Relaxed surfaces of NiCo3Fe4 (Im-3m)

Miller indices refer to the conventional cell with roughly a = 5.6 Å. A slab's termination, or an adsorbate's site, needn't be the most stable one. Unless it was free, the lattice is the bulk crystal's, which may come from another functional.

A (110) slab (9 Co, 12 Fe and 3 Ni atoms, net moment 50.7 μB), relaxed in PBEsol with the first 8 atoms held:
24
Lattice="4.8507 0 0 -1.6169 4.5733 0 0 0 24.0415" pbc="T T F"
Ni 0 0 11.031
Fe 2.425 0 11.031
Fe -0.808 2.287 11.031
Co 1.617 2.287 11.031
Fe 0.808 1.143 13.011
Co 3.234 1.143 13.011
Co 0 3.43 13.011
Fe 2.425 3.43 13.011
Fe 2.425 0 7.026
Fe -0.808 2.287 7.026
Co 0 0 7.181
Ni 1.617 2.287 7.16
Fe 0.805 1.138 9.046
Co 3.227 1.148 9.033
Co 0.007 3.425 9.033
Fe 2.429 3.435 9.046
Co 0 0 15
Fe 2.425 0 14.995
Fe -0.808 2.287 14.995
Ni 1.617 2.287 15.038
Co 3.231 1.145 16.853
Co 0.003 3.428 16.853
Fe 0.797 1.127 17.032
Fe 2.437 3.446 17.032

A (211) slab (15 Co, 20 Fe and 5 Ni atoms, net moment 84.8 μB), relaxed in PBEsol with the first 16 atoms held:
40
Lattice="4.8507 0 0 0 7.9212 0 0 0 24.4299" pbc="T T F"
Ni 1.617 0 10.5
Fe 4.042 0 10.5
Co 1.617 3.961 10.5
Fe 4.042 3.961 10.5
Co 0 1.98 11.643
Fe 2.425 1.98 11.643
Co 0 5.941 11.643
Fe 2.425 5.941 11.643
Fe 0.808 0 12.787
Co 3.234 0 12.787
Fe 0.808 3.961 12.787
Ni 3.234 3.961 12.787
Co 1.617 1.98 13.93
Fe 4.042 1.98 13.93
Co 1.617 5.941 13.93
Fe 4.042 5.941 13.93
Fe 3.932 1.957 7.161
Fe 3.932 5.964 7.161
Co 1.531 1.989 7.254
Co 1.531 5.932 7.254
Fe 2.421 0 8.126
Ni 0.008 3.961 8.126
Co 4.819 0 8.203
Fe 2.449 3.961 8.153
Fe 0.782 1.992 9.366
Co 3.216 1.973 9.381
Fe 0.782 5.93 9.366
Co 3.216 5.949 9.381
Ni 0.008 0 15.049
Fe 2.439 0 15.081
Co 0.017 3.961 15.059
Fe 2.449 3.961 15.064
Co 3.287 1.983 16.217
Co 3.287 5.938 16.217
Fe 0.832 1.977 16.313
Fe 0.832 5.945 16.313
Co 1.776 0 17.209
Ni 1.764 3.961 17.211
Fe 4.171 0 17.307
Fe 4.173 3.961 17.293

A (321) slab (21 Co, 28 Fe and 7 Ni atoms, net moment 118.3 μB), relaxed in PBEsol with the first 20 atoms held:
56
Lattice="4.8507 0 0 -1.6169 12.0998 0 0 0 24.6188" pbc="T T F"
Co 1.617 0.864 10.812
Fe 4.042 0.864 10.812
Fe 0.808 6.914 10.812
Ni 3.234 6.914 10.812
Co 1.617 4.754 11.561
Fe 4.042 4.754 11.561
Fe 0.808 10.803 11.561
Co 3.234 10.803 11.561
Ni 0 2.593 12.309
Fe 2.425 2.593 12.309
Fe -0.808 8.643 12.309
Co 1.617 8.643 12.309
Fe 0.808 0.432 13.058
Co 3.234 0.432 13.058
Co 0 6.482 13.058
Fe 2.425 6.482 13.058
Fe 0.808 4.321 13.806
Co 3.234 4.321 13.806
Ni 0 10.371 13.806
Fe 2.425 10.371 13.806
Fe 2.301 11.671 7.137
Co -0.137 11.642 7.26
Fe 0.726 9.48 7.795
Fe 3.925 3.468 7.889
Co 3.146 9.55 7.942
Ni 1.478 3.445 7.959
Fe 2.41 1.337 8.481
Fe -0.835 7.352 8.51
Co -0.048 1.322 8.57
Co 1.576 7.387 8.675
Fe 2.432 5.217 9.207
Co -0.014 5.2 9.326
Ni 1.524 11.229 9.32
Fe -0.882 11.253 9.331
Fe 0.798 3.031 10.072
Co 3.23 3.034 10.081
Co -0.041 9.071 10.063
Fe 2.386 9.076 10.067
Fe 4.082 2.167 14.549
Fe 0.84 8.2 14.546
Co 3.258 8.219 14.53
Co 1.657 2.164 14.56
Co -1.558 12.098 15.283
Fe 0.864 12.094 15.285
Ni 1.56 6.003 15.366
Fe 3.987 6.014 15.382
Co 0.023 3.857 15.953
Fe 2.45 3.887 16.09
Fe -0.795 9.914 16.14
Co 1.666 9.929 16.061
Co 0.073 7.793 16.613
Ni 3.318 1.704 16.709
Fe 2.525 7.789 16.697
Fe 0.877 1.758 16.81
Co 0.118 11.711 17.352
Fe 2.565 11.667 17.458

A (100) slab (12 Co, 16 Fe and 4 Ni atoms, net moment 68.4 μB), relaxed in PBEsol with the first 16 atoms held:
32
Lattice="5.6011 0 0 0 5.6011 0 0 0 23.942" pbc="T T F"
Co 0 0 9.871
Co 2.801 0 9.871
Co 0 2.801 9.871
Ni 2.801 2.801 9.871
Fe 1.4 1.4 11.271
Fe 4.201 1.4 11.271
Fe 1.4 4.201 11.271
Fe 4.201 4.201 11.271
Ni 0 0 12.671
Co 2.801 0 12.671
Co 0 2.801 12.671
Co 2.801 2.801 12.671
Fe 1.4 1.4 14.071
Fe 4.201 1.4 14.071
Fe 1.4 4.201 14.071
Fe 4.201 4.201 14.071
Ni 0 0 7.136
Co 2.801 0 7.174
Co 0 2.801 7.174
Co 2.801 2.801 7.189
Fe 1.4 1.4 8.414
Fe 4.201 1.4 8.414
Fe 1.4 4.201 8.414
Fe 4.201 4.201 8.414
Co 0 0 15.417
Co 2.801 0 15.495
Co 0 2.801 15.495
Ni 2.801 2.801 15.603
Fe 1.309 1.309 16.861
Fe 4.292 1.309 16.861
Fe 1.309 4.292 16.861
Fe 4.292 4.292 16.861
